Relaxed point defects in Zn3Ge3Ga10P16 (P-43n)

Each is one defect in a periodic cell, named by the atoms that it adds and removes. Nearby atoms may have rearranged, and its site needn't be the most stable one. Unless it was free, the lattice is the bulk crystal's, which may come from another functional.

One P vacancy (Ga20Ge6P31Zn6, charge -3), loosely relaxed in r2SCAN:
63
Lattice="10.8789 0 0 0 10.8789 0 0 0 10.8789" pbc="T T T"
Ga 8.18 0.021 0.028
Ga 2.757 0.06 0.045
Ga 0.073 2.794 0.049
Ge 8.134 5.513 0.013
Zn 5.48 8.141 0.002
Ga 0.001 8.198 0.017
Zn 5.523 2.843 0.113
Ge 2.913 5.5 0.172
P 1.357 6.845 1.327
P 6.832 1.336 1.401
P 1.457 1.46 1.433
P 9.491 4.116 1.355
P 6.666 6.642 1.377
P 4.099 9.521 1.384
P 9.522 9.533 1.385
Ga 4.624 4.419 1.791
Ga 0.039 0.04 2.745
Ge 5.441 0.001 2.736
Zn 0.03 5.452 2.713
Ga 8.069 8.082 2.659
Ga 8.13 2.763 2.785
Ga 2.922 2.902 2.818
Ga 2.735 8.113 2.764
P 4.134 6.626 3.9
P 6.661 4.111 3.978
P 4.108 1.31 4.135
P 9.541 1.386 4.109
P 1.346 4.061 4.124
P 9.496 6.797 4.073
P 1.355 9.508 4.103
P 6.781 9.497 4.063
Ga 5.348 8.08 5.332
Ga 5.497 2.719 5.434
Ga 8.081 5.389 5.379
Ga 2.739 5.486 5.391
Ge 10.859 8.155 5.428
Zn 8.145 10.875 5.437
Ge 10.868 2.756 5.475
Zn 2.716 10.871 5.48
P 1.37 1.407 6.824
P 4.095 4.098 6.786
P 9.51 4.085 6.808
P 1.353 6.828 6.781
P 6.775 6.809 6.757
P 4.131 9.538 6.8
P 9.537 9.519 6.796
P 6.812 1.351 6.85
Ga 2.723 8.208 8.13
Ga 8.14 8.159 8.138
Ga 0.011 0.031 8.177
Ge 5.438 0.036 8.211
Ga 8.177 2.743 8.191
Ga 2.746 2.785 8.206
Zn 0.034 5.448 8.184
Ga 5.424 5.479 8.174
P 6.844 4.126 9.512
P 9.528 6.822 9.517
P 4.045 6.863 9.491
P 1.388 9.567 9.536
P 6.819 9.55 9.521
P 4.136 1.447 9.59
P 9.563 1.403 9.566
P 1.464 4.175 9.613

One P vacancy (Ga20Ge6P31Zn6, charge +1), loosely relaxed in r2SCAN:
63
Lattice="10.8789 0 0 0 10.8789 0 0 0 10.8789" pbc="T T T"
Ge 2.887 5.3 0.199
P 1.346 1.349 1.32
P 9.509 4.101 1.339
P 1.402 6.769 1.323
P 6.805 6.815 1.306
P 9.533 9.502 1.337
P 6.819 1.327 1.392
P 4.096 9.522 1.364
Ga 8.177 2.737 2.709
Zn 10.871 5.49 2.689
Ga 2.684 8.162 2.694
Ga 8.157 8.182 2.721
Ge 5.431 10.87 2.71
Ga 10.855 10.873 2.732
Ga 5.537 5.58 2.807
Ga 2.55 2.572 2.864
P 4.113 1.364 4.07
P 9.524 1.384 4.087
P 1.319 4.11 4.094
P 6.786 4.063 4.064
P 4.033 6.804 4.076
P 9.523 6.826 4.08
P 1.344 9.514 4.081
P 6.781 9.539 4.063
Zn 2.691 0.008 5.444
Zn 8.154 0.009 5.435
Ge 10.865 2.722 5.445
Ga 8.155 5.473 5.438
Ga 5.429 8.18 5.429
Ge 10.867 8.176 5.438
Ga 5.419 2.747 5.47
Ga 2.701 5.442 5.468
P 1.347 1.388 6.787
P 6.779 1.356 6.794
P 4.067 4.097 6.821
P 9.524 4.087 6.784
P 1.333 6.822 6.785
P 6.778 6.813 6.788
P 4.071 9.528 6.811
P 9.517 9.515 6.78
Ga 10.863 0.012 8.139
Ga 8.157 2.723 8.138
Ga 8.149 8.163 8.144
Ge 5.437 10.876 8.14
Ga 2.683 2.755 8.175
Zn 0.016 5.447 8.179
Ga 5.409 5.49 8.178
Ga 2.696 8.144 8.183
P 4.057 1.338 9.483
P 9.517 1.38 9.505
P 6.812 4.127 9.507
P 9.499 6.79 9.516
P 1.345 9.532 9.505
P 6.788 9.539 9.491
P 1.411 4.13 9.582
P 4.033 6.767 9.566
Zn 5.67 2.495 10.658
Ga 0.002 2.755 10.847
Zn 5.416 8.169 10.826
Ge 8.165 5.443 10.875
Ga 0.027 8.126 10.861
Ga 2.732 10.853 10.872
Ga 8.181 10.865 10.853

One P vacancy (Ga20Ge6P31Zn6, charge -1), relaxed in r2SCAN:
63
Lattice="10.8789 0 0 0 10.8789 0 0 0 10.8789" pbc="T T T"
Ga 2.701 0.043 0.045
Ga 0.077 2.78 0
Ge 2.969 5.233 0.04
Ge 8.102 5.46 0.05
Ga 0.024 8.127 0.022
Ga 8.17 10.87 0.004
P 1.449 6.72 1.247
P 9.507 4.103 1.341
P 6.797 1.349 1.407
P 1.523 1.551 1.425
P 6.612 6.621 1.416
P 4.077 9.523 1.369
P 9.521 9.515 1.372
Ga 0.068 0.077 2.701
Ga 8.166 2.757 2.74
Zn 0.052 5.47 2.67
Ga 2.684 8.108 2.68
Ga 8.074 8.092 2.689
Ge 5.41 10.875 2.732
Ga 3.099 3.063 2.788
Ga 5.06 5.043 2.769
P 9.525 6.801 4.046
P 4.113 1.35 4.103
P 9.544 1.382 4.077
P 1.37 4.096 4.09
P 6.78 4.054 4.11
P 4.044 6.775 4.073
P 1.356 9.507 4.055
P 6.783 9.525 4.05
Zn 2.701 0.007 5.419
Zn 8.165 -0.001 5.423
Ge 0.006 2.74 5.428
Ga 8.151 5.453 5.414
Ga 5.42 8.158 5.41
Ge 10.849 8.183 5.405
Ga 5.471 2.68 5.49
Ga 2.666 5.481 5.477
P 1.344 1.374 6.774
P 4.074 4.091 6.789
P 9.505 4.073 6.77
P 6.796 6.81 6.777
P 1.297 6.863 6.8
P 9.518 9.513 6.792
P 4.091 9.555 6.786
P 6.821 1.327 6.85
Ga 2.668 2.773 8.147
Ga 5.387 5.509 8.149
Ga 2.696 8.212 8.143
Ga 10.865 0.019 8.16
Ga 8.182 2.728 8.181
Zn 10.828 5.464 8.154
Ga 8.139 8.164 8.165
Ge 5.437 10.867 8.17
P 4.042 1.351 9.479
P 6.801 4.145 9.5
P 1.354 4.164 9.489
P 3.997 6.828 9.476
P 6.774 9.514 9.54
P 1.346 9.554 9.54
P 9.545 1.384 9.56
P 9.467 6.795 9.557
Zn 5.632 2.537 10.667
Zn 5.396 8.094 10.876

One P vacancy (Ga20Ge6P31Zn6, charge -2, atomic moments summing to 0.5 μB), loosely relaxed in r2SCAN:
63
Lattice="10.8789 0 0 0 10.8789 0 0 0 10.8789" pbc="T T T"
Ga 2.744 0.037 0.018
Ga 8.164 0.03 0.019
Ga 0.067 2.781 0.023
Ge 2.92 5.484 0.219
Zn 5.434 2.884 0.25
P 9.493 4.098 1.343
P 6.668 6.646 1.342
P 1.327 6.852 1.298
P 6.812 1.337 1.411
P 1.452 1.439 1.402
P 4.097 9.526 1.376
P 9.495 9.52 1.368
Ga 5.01 4.765 2.134
Ga 0.031 0.023 2.736
Ga 2.964 2.856 2.718
Zn 0.027 5.455 2.684
Ga 2.7 8.12 2.716
Ga 8.077 8.074 2.687
Ge 5.441 10.87 2.737
Ga 8.155 2.734 2.771
P 4.113 6.628 3.879
P 6.714 4.077 4.023
P 4.118 1.324 4.114
P 9.551 1.374 4.113
P 1.379 4.057 4.055
P 9.512 6.784 4.07
P 1.363 9.507 4.1
P 6.781 9.491 4.06
Ga 5.386 8.07 5.345
Ge 0.013 2.753 5.449
Ga 8.116 5.41 5.408
Ga 2.732 5.452 5.382
Ge 10.854 8.161 5.418
Zn 8.148 10.867 5.436
Zn 2.705 0.01 5.469
Ga 5.476 2.71 5.462
P 1.355 6.825 6.746
P 6.813 1.341 6.844
P 1.364 1.408 6.817
P 4.08 4.088 6.799
P 9.521 4.079 6.805
P 6.78 6.79 6.78
P 4.106 9.53 6.792
P 9.535 9.516 6.787
Ga 2.699 8.194 8.13
Ga 8.133 8.17 8.134
Ge 5.434 0.032 8.203
Ga 10.868 0.04 8.159
Ga 8.15 2.742 8.195
Ga 2.721 2.78 8.217
Zn 0.042 5.454 8.175
Ga 5.408 5.474 8.184
P 9.498 6.807 9.503
P 4.032 6.855 9.491
P 1.361 9.569 9.511
P 6.809 9.551 9.522
P 4.126 1.448 9.599
P 9.543 1.403 9.554
P 6.783 4.103 9.554
P 1.452 4.179 9.618
Ge 8.137 5.47 10.872
Zn 5.446 8.15 10.855
Ga 10.854 8.197 10.861

One P vacancy (Ga20Ge6P31Zn6, charge -4, atomic moments summing to 0.5 μB), loosely relaxed in r2SCAN:
63
Lattice="10.8789 0 0 0 10.8789 0 0 0 10.8789" pbc="T T T"
Ga 8.153 0.032 0.028
Ga 2.758 0.081 0.038
Ga 0.044 2.775 0.031
Ge 8.14 5.533 0.027
Zn 5.495 8.143 0.002
Ge 2.89 5.43 0.158
Zn 5.437 2.95 0.254
P 1.345 6.833 1.288
P 1.419 1.435 1.422
P 6.814 1.357 1.416
P 9.493 4.111 1.358
P 6.739 6.716 1.398
P 4.097 9.526 1.377
P 9.546 9.564 1.362
Ga 4.557 4.577 1.914
Ga 8.136 8.125 2.645
Ga 0.04 0.032 2.746
Ga 2.922 2.877 2.724
Zn 0.04 5.451 2.711
Ga 2.733 8.079 2.727
Ge 5.444 10.873 2.749
Ga 8.135 2.761 2.806
P 4.149 6.536 3.799
P 6.709 4.116 4.035
P 4.101 1.316 4.123
P 9.544 1.371 4.122
P 1.352 4.02 4.093
P 9.519 6.804 4.084
P 1.373 9.49 4.087
P 6.795 9.482 4.061
Ga 2.742 5.454 5.348
Ga 5.335 8.024 5.281
Ga 5.502 2.714 5.443
Ga 8.127 5.378 5.411
Ge 0.002 8.153 5.432
Ge 10.873 2.75 5.483
Zn 2.734 10.844 5.475
Zn 8.129 10.876 5.454
P 1.386 1.394 6.824
P 4.091 4.096 6.791
P 9.52 4.07 6.837
P 1.378 6.812 6.762
P 6.786 6.802 6.75
P 4.159 9.485 6.753
P 9.545 9.518 6.792
P 6.79 1.346 6.874
Ga 2.756 8.196 8.112
Ga 8.127 8.177 8.137
Ga 0.016 0.031 8.174
Ge 5.368 0.058 8.231
Ga 2.744 2.778 8.227
Ga 8.137 2.751 8.205
Zn 0.026 5.458 8.165
Ga 5.433 5.479 8.181
P 9.538 1.393 9.549
P 4.043 6.843 9.508
P 9.523 6.83 9.502
P 1.411 9.568 9.516
P 6.8 9.574 9.513
P 6.819 4.132 9.561
P 1.409 4.165 9.579
P 4.15 1.524 9.669
Ga 0.006 8.209 10.865

One Zn vacancy (Ga20Ge6P32Zn5, charge -2), loosely relaxed in r2SCAN:
63
Lattice="10.8789 0 0 0 10.8789 0 0 0 10.8789" pbc="T T T"
Zn 5.441 2.723 -0.001
Ge 8.154 5.44 0.001
Zn 5.428 8.161 0.007
P 9.511 4.082 1.333
P 1.363 1.35 1.371
P 6.802 1.346 1.36
P 4.071 4.094 1.351
P 1.376 6.801 1.354
P 6.811 6.787 1.355
P 4.092 9.535 1.383
P 9.529 9.515 1.371
Ge 5.402 0.058 2.75
Ga 8.159 2.721 2.719
Zn -0.001 5.438 2.716
Ga 5.424 5.456 2.73
Ga 8.146 8.172 2.733
Ga 2.752 2.69 2.75
Ga 2.673 8.217 2.772
Ga 0.032 10.844 2.775
P 3.993 1.265 4.139
P 9.537 1.382 4.089
P 1.344 4.06 4.085
P 6.781 4.065 4.077
P 4.063 6.816 4.091
P 9.512 6.796 4.084
P 6.767 9.544 4.066
P 1.404 9.585 4.203
Zn 8.163 0 5.438
Ga 5.393 2.659 5.402
Ga 2.706 5.431 5.444
Ga 8.143 5.43 5.442
Ge 0.009 8.175 5.398
Ge 0.04 2.683 5.475
Ga 5.372 8.232 5.48
P 1.482 1.241 6.627
P 6.779 1.335 6.816
P 4.085 4.065 6.793
P 9.532 4.062 6.781
P 1.342 6.818 6.782
P 6.781 6.816 6.791
P 9.536 9.494 6.785
P 4 9.644 6.768
Ga 0.071 0.021 8.08
Ga 2.693 2.649 8.092
Ga 8.168 2.705 8.147
Ga 2.752 8.191 8.125
Zn 0.008 5.431 8.154
Ga 5.436 5.438 8.156
Ga 8.16 8.158 8.156
Ge 5.419 10.839 8.154
P 9.553 1.346 9.486
P 4.099 1.35 9.503
P 1.388 4.061 9.508
P 6.822 4.088 9.517
P 4.066 6.784 9.523
P 9.511 6.779 9.528
P 1.366 9.515 9.512
P 6.803 9.522 9.519
Ga 2.731 0.002 10.876
Ga 8.181 0.004 10.871
Ga 0.015 2.71 10.872
Ge 2.711 5.437 10.877
Ga 0.004 8.157 10.877

One Ga vacancy (Ga19Ge6P32Zn6, charge -3), relaxed in r2SCAN:
63
Lattice="10.8789 0 0 0 10.8789 0 0 0 10.8789" pbc="T T T"
Ga 8.135 0.027 0.023
Ga 0.058 2.66 0.048
Ge 2.795 5.424 0.024
Ge 8.156 5.431 0.016
Ga 0.011 8.154 0.009
Zn 5.419 8.179 0.016
Ga 2.635 0.064 0.083
Zn 5.349 2.79 0.107
P 9.529 4.081 1.344
P 1.393 6.783 1.336
P 6.757 1.349 1.399
P 6.813 6.793 1.351
P 9.511 9.515 1.357
P 4.09 9.566 1.393
P 1.427 1.463 1.476
P 3.909 4.047 1.467
Ga 5.387 5.397 2.64
Ga 0.031 0.051 2.661
Ga 8.157 2.723 2.726
Ga 8.186 8.134 2.724
Ga 2.729 8.163 2.724
Ge 5.393 0.047 2.829
Zn 0.117 5.348 2.764
P 3.998 1.472 3.942
P 1.521 3.874 3.943
P 9.549 1.386 4.096
P 6.777 4.082 4.071
P 4.08 6.778 4.078
P 9.574 6.768 4.069
P 1.346 9.528 4.08
P 6.818 9.502 4.064
Zn 8.165 0.012 5.433
Zn 2.776 0.083 5.372
Ga 5.388 2.641 5.38
Ge 0.064 2.801 5.379
Ga 2.65 5.352 5.355
Ga 8.177 5.414 5.424
Ge 0.014 8.153 5.424
Ga 5.431 8.165 5.426
P 6.783 1.349 6.817
P 1.345 1.384 6.771
P 9.525 4.046 6.793
P 4.09 4.074 6.774
P 1.367 6.794 6.76
P 6.803 6.787 6.787
P 9.538 9.501 6.783
P 4.087 9.552 6.793
Ga 2.704 8.18 8.131
Ga 0.006 0.015 8.151
Ge 5.408 0.029 8.176
Ga 2.723 2.731 8.153
Ga 8.141 2.724 8.174
Zn 0.013 5.425 8.152
Ga 5.426 5.434 8.164
Ga 8.152 8.159 8.159
P 4.064 1.362 9.548
P 9.512 1.367 9.52
P 1.387 4.094 9.548
P 4.064 6.824 9.499
P 9.51 6.778 9.527
P 1.363 9.525 9.517
P 6.78 9.545 9.507
P 6.787 4.083 9.556

One Ga vacancy (Ga19Ge6P32Zn6, charge -2, atomic moments summing to 0.6 μB), relaxed in r2SCAN:
63
Lattice="10.8789 0 0 0 10.8789 0 0 0 10.8789" pbc="T T T"
Ga 2.69 0.028 0.039
Ga 8.138 0.03 0.023
Ge 2.8 5.433 0.03
Ge 8.159 5.437 0.012
Ga 0.012 8.15 0.014
Ga 0.078 2.724 0.068
Zn 5.357 2.795 0.097
P 1.39 6.778 1.342
P 6.818 6.799 1.345
P 1.437 1.388 1.448
P 6.761 1.359 1.392
P 9.524 4.092 1.364
P 4.098 9.535 1.376
P 9.522 9.527 1.357
P 3.917 4.04 1.46
Ga 5.387 5.407 2.626
Ga 0.025 0.034 2.706
Ga 8.159 2.718 2.733
Ga 8.187 8.141 2.721
Ga 2.728 8.152 2.724
Ge 5.407 0.021 2.777
Zn 0.117 5.355 2.778
P 1.528 3.859 3.945
P 3.99 1.39 3.983
P 9.548 1.388 4.106
P 6.777 4.096 4.056
P 4.081 6.773 4.074
P 9.563 6.771 4.073
P 1.336 9.5 4.091
P 6.812 9.513 4.065
Ga 2.638 5.365 5.35
Zn 2.715 0.044 5.408
Zn 8.162 0.016 5.436
Ga 5.368 2.711 5.367
Ge 0.059 2.805 5.386
Ga 8.172 5.418 5.43
Ge 10.877 8.143 5.439
Ga 5.427 8.162 5.419
P 1.329 1.387 6.783
P 6.77 1.364 6.791
P 4.068 4.091 6.78
P 9.524 4.051 6.794
P 1.362 6.795 6.767
P 6.799 6.793 6.784
P 9.532 9.507 6.789
P 4.093 9.553 6.79
Ga 2.706 8.179 8.129
Ge 5.417 0.036 8.164
Ga 10.874 0.021 8.163
Ga 2.716 2.727 8.154
Ga 8.143 2.738 8.175
Zn 0.009 5.428 8.153
Ga 5.429 5.443 8.161
Ga 8.154 8.156 8.157
P 4.08 1.37 9.533
P 9.528 1.381 9.549
P 1.399 4.109 9.547
P 4.066 6.824 9.498
P 9.515 6.78 9.528
P 1.357 9.522 9.515
P 6.789 9.552 9.498
P 6.789 4.088 9.554
Zn 5.438 8.173 10.874

One Ge vacancy (Ga20Ge5P32Zn6, charge -4), relaxed in r2SCAN:
63
Lattice="10.8789 0 0 0 10.8789 0 0 0 10.8789" pbc="T T T"
Ge 8.155 5.442 0.002
Ga 8.134 10.87 0.013
Zn 5.34 2.821 0.105
Ga 0.104 8.062 0.093
P 1.56 6.632 1.164
P 9.524 4.08 1.33
P 3.938 4.23 1.299
P 9.534 9.506 1.326
P 1.369 1.374 1.356
P 6.777 1.365 1.363
P 6.791 6.771 1.358
P 4.09 9.504 1.374
Zn 0.114 5.512 2.605
Ga 2.627 8.056 2.63
Ge 5.429 0.003 2.709
Ga 8.156 2.742 2.711
Ga 2.824 2.765 2.661
Ga 5.386 5.337 2.681
Ga 8.18 8.14 2.69
Ga 0.018 10.865 2.703
P 6.795 9.518 4.048
P 4.092 1.336 4.083
P 9.537 1.369 4.076
P 1.363 4.05 4.066
P 6.816 4.087 4.109
P 4.082 6.796 4.063
P 9.567 6.782 4.052
P 1.371 9.493 4.074
Zn 8.154 0.003 5.445
Ge 0.004 2.732 5.439
Ga 2.708 5.441 5.44
Ga 8.196 5.449 5.44
Ge 0.013 8.149 5.425
Ga 5.426 8.161 5.435
Zn 2.708 10.877 5.436
Ga 5.408 2.744 5.462
P 1.347 1.367 6.78
P 6.78 1.365 6.825
P 4.061 4.098 6.837
P 9.535 4.071 6.804
P 1.351 6.822 6.807
P 6.811 6.789 6.782
P 9.536 9.491 6.791
P 4.094 9.555 6.802
Ge 5.417 0.02 8.189
Ga 8.139 2.748 8.195
Ga 2.592 2.811 8.234
Zn 0.072 5.356 8.233
Ga 5.35 5.577 8.237
Ga 2.82 8.117 8.21
Ga 8.154 8.14 8.172
Ga 0.004 10.876 8.167
P 9.491 1.342 9.528
P 4.069 1.396 9.51
P 6.767 4.122 9.536
P 9.527 6.786 9.536
P 1.366 9.501 9.51
P 6.777 9.522 9.516
P 3.922 6.699 9.628
P 1.456 4.185 9.672
Ga 0.053 2.763 10.781
Zn 5.364 8.083 10.799
Ga 2.729 -0.001 10.874

One Ge vacancy (Ga20Ge5P32Zn6, charge -3, atomic moments summing to 0.5 μB), loosely relaxed in r2SCAN:
63
Lattice="10.8789 0 0 0 10.8789 0 0 0 10.8789" pbc="T T T"
Ga 8.137 0.004 0.026
Zn 5.358 2.803 0.114
Ga 0.098 8.082 0.104
P 1.547 6.654 1.179
P 9.531 4.108 1.341
P 3.928 4.195 1.289
P 9.526 9.513 1.336
P 1.384 1.365 1.374
P 6.781 1.365 1.382
P 6.78 6.758 1.35
P 4.076 9.505 1.378
Zn 0.113 5.529 2.628
Ga 2.618 8.065 2.645
Ga 8.169 2.745 2.715
Ga 2.83 2.751 2.682
Ga 5.364 5.34 2.673
Ga 8.159 8.143 2.686
Ga 0.003 10.874 2.714
Ge 5.431 10.87 2.714
P 4.101 1.325 4.09
P 9.539 1.383 4.093
P 1.368 4.051 4.061
P 6.817 4.088 4.099
P 4.07 6.792 4.06
P 9.552 6.8 4.055
P 1.358 9.503 4.077
P 6.791 9.513 4.058
Zn 8.156 0.003 5.443
Ge 0.015 2.743 5.444
Ga 5.44 2.72 5.449
Ga 2.706 5.435 5.432
Ga 8.191 5.458 5.44
Ge -0.001 8.163 5.422
Ga 5.419 8.151 5.431
Zn 2.716 10.864 5.438
P 1.35 1.36 6.778
P 6.8 1.359 6.838
P 4.086 4.084 6.804
P 9.531 4.069 6.813
P 1.351 6.836 6.783
P 6.805 6.793 6.788
P 4.095 9.54 6.811
P 9.528 9.501 6.799
Ga 0.006 0.001 8.173
Ge 5.425 0.009 8.182
Ga 2.682 2.754 8.177
Ga 8.143 2.751 8.213
Zn 0.038 5.442 8.192
Ga 5.354 5.544 8.21
Ga 2.784 8.125 8.198
Ga 8.15 8.142 8.173
P 4.094 1.382 9.516
P 9.524 1.368 9.544
P 1.436 4.146 9.535
P 6.756 4.119 9.537
P 1.36 9.505 9.515
P 6.772 9.515 9.522
P 3.905 6.682 9.592
P 9.522 6.804 9.551
Zn 5.345 8.073 10.832
Ga 0.083 2.783 10.858
Ge 8.15 5.439 10.871
Ga 2.729 10.876 10.869

One interstitial P atom (Ga20Ge6P33Zn6, charge +1), loosely relaxed in r2SCAN:
65
Lattice="10.8789 0 0 0 10.8789 0 0 0 10.8789" pbc="T T T"
Ga 0.031 2.744 0.016
Ge 8.303 5.52 0.023
Ge 2.557 5.568 0.007
Zn 5.456 8.153 0.008
Ga 2.665 10.839 0.026
Zn 4.52 2.815 0.067
P 6.65 3.194 0.636
P 6.835 6.78 1.335
P 7.134 1.252 1.39
P 1.34 1.35 1.384
P 9.629 4.149 1.38
P 1.318 6.911 1.392
P 4.106 9.535 1.351
P 9.538 9.501 1.381
P 3.717 4.31 1.526
Ge 5.436 0.034 2.669
Ga 5.458 5.436 2.699
Ga 2.751 8.198 2.742
Ga 8.153 8.159 2.725
Ga 2.591 2.72 2.819
Ga 8.333 2.801 2.81
Zn 0.048 5.506 2.772
Ga 0.002 10.864 2.753
P 4.111 1.385 4.038
P 6.779 9.55 4.041
P 6.818 4.079 4.076
P 4.102 6.812 4.084
P 9.518 6.823 4.114
P 1.369 9.517 4.11
P 9.584 1.368 4.156
P 1.322 4.11 4.174
Zn 2.755 0.016 5.429
Ga 5.461 2.723 5.436
Ge 0.004 8.17 5.443
Zn 8.161 10.869 5.427
Ge 0.011 2.732 5.491
Ga 8.149 5.447 5.458
Ga 2.752 5.465 5.469
Ga 5.44 8.175 5.455
P 6.804 1.342 6.799
P 1.371 1.371 6.773
P 4.106 4.071 6.812
P 9.534 4.086 6.793
P 1.368 6.831 6.785
P 6.785 6.769 6.847
P 9.53 9.512 6.775
P 4.108 9.554 6.825
Ga 8.264 2.633 8.103
Ga 2.671 2.754 8.119
Zn 0.006 5.467 8.138
Ga 8.169 8.163 8.14
Ga 0.04 10.855 8.122
Ge 5.47 0.015 8.167
Ga 5.416 5.395 8.234
Ga 2.746 8.163 8.157
P 3.947 1.282 9.438
P 9.608 1.339 9.502
P 7.049 4.041 9.544
P 1.345 4.119 9.516
P 9.569 6.856 9.5
P 1.368 9.504 9.504
P 6.794 9.512 9.493
P 4.058 6.784 9.564
Ga 8.286 10.774 10.774
Ga 0.004 8.207 10.876

One interstitial P atom (Ga20Ge6P33Zn6, charge -1), loosely relaxed in r2SCAN:
65
Lattice="10.8789 0 0 0 10.8789 0 0 0 10.8789" pbc="T T T"
Ga 2.717 0.04 0.021
Zn 5.42 2.773 0.047
Ge 8.149 5.454 0.034
Ga 0.026 8.183 0.031
Ga 8.098 10.794 0.02
Zn 5.464 8.19 0.06
Ge 2.993 5.654 0.264
P 9.525 4.088 1.334
P 6.786 1.333 1.373
P 1.324 1.364 1.382
P 6.834 6.81 1.411
P 1.403 6.863 1.416
P 9.519 9.509 1.391
P 4.096 9.558 1.393
P 4.282 4.173 1.583
Ge 5.449 0.012 2.749
Ga 8.171 2.709 2.709
Ga 2.737 2.767 2.691
Zn 0.036 5.433 2.71
Ga 0.016 10.852 2.743
Ga 2.746 8.194 2.764
Ga 8.192 8.163 2.761
Ga 5.583 5.491 2.903
P 4.078 1.347 4.071
P 9.522 1.356 4.084
P 1.357 4.064 4.106
P 4.091 6.826 4.138
P 9.547 6.779 4.108
P 1.339 9.477 4.094
P 6.798 9.527 4.093
P 6.86 4.037 4.154
Ge 10.872 2.692 5.431
Ge 0.002 8.155 5.446
Zn 2.761 10.795 5.377
Zn 8.156 0.007 5.464
Ga 5.418 2.698 5.472
Ga 2.706 5.442 5.467
Ga 8.186 5.406 5.469
Ga 5.455 8.174 5.485
P 1.318 1.204 6.647
P 6.76 1.324 6.839
P 9.509 4.029 6.799
P 4.045 4.068 6.825
P 1.35 6.832 6.812
P 6.797 6.762 6.819
P 4.097 9.528 6.829
P 9.501 9.465 6.795
Ga 2.61 2.607 7.997
Zn 10.758 5.576 8.093
Ga 10.847 10.846 8.135
Ge 5.395 0.004 8.222
Ga 8.133 2.688 8.186
Ga 5.411 5.423 8.205
Ga 8.127 8.139 8.18
Ga 2.723 8.186 8.187
P 0.87 3.753 9.024
P 9.411 1.231 9.523
P 4.045 1.422 9.511
P 4.133 6.879 9.547
P 1.36 9.541 9.53
P 6.759 9.496 9.517
P 6.814 4.097 9.555
P 9.493 6.827 9.58
P 2.347 3.668 10.577
Ga 10.754 2.629 10.829

One interstitial P atom (Ga20Ge6P33Zn6, charge -3), loosely relaxed in r2SCAN:
65
Lattice="10.8789 0 0 0 10.8789 0 0 0 10.8789" pbc="T T T"
Ga 8.157 0.007 0.007
Zn 5.562 2.839 0.022
Ge 2.723 5.418 0.006
Ga 0.024 8.17 0.032
Ga 0.054 2.638 0.081
Zn 5.386 8.258 0.103
P 1.426 1.277 1.376
P 6.796 1.339 1.415
P 9.56 3.952 1.415
P 4.088 4.086 1.371
P 1.379 6.77 1.37
P 6.775 6.916 1.438
P 4.042 9.55 1.442
P 9.533 9.53 1.39
Ga 2.727 2.688 2.735
Ga 5.487 5.435 2.728
Zn 10.834 5.431 2.695
Ge 5.446 10.863 2.747
Ga 8.238 2.654 2.8
Ga 2.743 8.109 2.759
Ga 8.183 8.177 2.761
Ga 0.03 10.86 2.762
P 1.258 4.029 4.036
P 4.106 1.345 4.093
P 6.813 4.032 4.109
P 4.067 6.724 4.109
P 9.525 6.785 4.119
P 1.372 9.464 4.114
P 6.753 9.479 4.085
P 9.538 1.284 4.169
Ga 2.692 5.273 5.419
Zn 8.128 10.792 5.433
Zn 2.724 0 5.459
Ga 5.418 2.69 5.516
Ge 10.852 2.695 5.491
Ga 8.148 5.403 5.488
Ge 0.023 8.112 5.463
Ga 5.405 8.13 5.453
P 9.595 9.544 6.743
P 6.829 1.246 6.773
P 1.367 1.367 6.826
P 4.118 4.111 6.846
P 1.361 6.734 6.779
P 6.855 6.882 6.798
P 4.082 9.509 6.832
P 9.498 4.04 6.866
Ga 2.777 2.73 8.146
Ga 2.693 8.123 8.139
Ga 8.256 8.255 8.118
Ge 5.445 0.001 8.164
Zn 10.861 5.428 8.212
Ga 0.03 10.857 8.169
Ga 8.073 2.762 8.325
Ga 5.855 5.832 8.62
P 5.909 3.599 8.695
P 4.087 1.315 9.547
P 9.573 1.302 9.525
P 9.552 6.906 9.519
P 1.37 9.48 9.524
P 6.796 9.517 9.513
P 1.371 4.045 9.559
P 4.022 6.876 9.605
Ge 7.595 5.985 10.361
P 7.954 3.807 10.729
Ga 2.746 10.823 10.85

One interstitial P atom (Ga20Ge6P33Zn6, charge +2, atomic moments summing to 0.6 μB), loosely relaxed in r2SCAN:
65
Lattice="10.8789 0 0 0 10.8789 0 0 0 10.8789" pbc="T T T"
Ga 0.032 2.739 0.009
Ge 8.289 5.562 0.028
Zn 5.452 8.179 0.007
Ga 10.874 8.198 0.013
Ga 2.67 10.831 0.016
P 6.736 3.364 0.789
P 6.836 6.822 1.345
P 6.989 1.294 1.408
P 1.354 1.35 1.367
P 9.592 4.126 1.371
P 3.869 4.231 1.45
P 1.338 6.863 1.392
P 4.098 9.54 1.363
P 9.522 9.538 1.381
Ge 5.38 0.024 2.741
Ga 5.493 5.459 2.72
Ga 2.749 8.177 2.745
Ga 8.163 8.189 2.739
Ga 0.027 10.863 2.743
Ga 2.63 2.706 2.781
Zn 0.024 5.497 2.772
Ga 8.33 2.765 2.874
P 4.085 1.396 4.081
P 1.329 4.097 4.137
P 6.826 4.085 4.107
P 4.103 6.794 4.078
P 9.517 6.833 4.112
P 1.372 9.504 4.105
P 6.777 9.557 4.059
P 9.598 1.336 4.155
Zn 2.741 0.001 5.437
Ge 0.006 8.168 5.445
Ga 5.44 8.155 5.446
Zn 8.165 10.862 5.441
Ge 0.008 2.73 5.481
Ga 5.458 2.727 5.458
Ga 2.735 5.457 5.452
Ga 8.175 5.455 5.474
P 6.806 1.338 6.802
P 1.354 1.363 6.765
P 4.086 4.075 6.811
P 9.529 4.078 6.815
P 1.365 6.822 6.782
P 6.796 6.777 6.844
P 4.103 9.524 6.801
P 9.533 9.508 6.781
Ga 8.222 2.643 8.136
Ga 2.662 2.74 8.103
Zn 0.021 5.452 8.139
Ga 8.176 8.164 8.145
Ge 5.481 10.848 8.125
Ga 0.031 10.855 8.13
Ga 5.373 5.451 8.2
Ga 2.727 8.167 8.153
P 3.947 1.217 9.369
P 9.594 1.355 9.503
P 1.364 4.106 9.519
P 9.573 6.842 9.495
P 1.353 9.497 9.513
P 6.804 9.523 9.497
P 6.94 4.079 9.562
P 4.053 6.814 9.564
Zn 4.672 2.768 10.759
Ga 8.247 10.839 10.785
Ge 2.606 5.537 10.869
